Relaxed crystal structures

HgGa4Sb4Te (Imm2), relaxed in r2SCAN+rVV10:
{"group": "Imm2", "cell": {"a": 4.35, "b": 21.914, "c": 6.211}, "sites": [["Hg", "2a", 0, 0, 0.975], ["Te", "2b", 0, 0.5, 0.782], ["Ga", "4d", 0, 0.204, -0.0054], ["Ga", "4d", 0, 0.3956, 0.0057], ["Sb", "4d", 0, 0.1066, 0.7455], ["Sb", "4d", 0, 0.3011, 0.739]]}

HgGa4Sb4Te (I-4), relaxed in r2SCAN+rVV10:
{"group": "I-4", "cell": {"a": 9.796, "c": 6.199}, "sites": [["Hg", "2a", 0, 0, 0], ["Te", "2d", 0, 0.5, 0.75], ["Ga", "8g", 0.2042, 0.398, 0.0116], ["Sb", "8g", 0.1044, 0.2048, 0.2599]]}
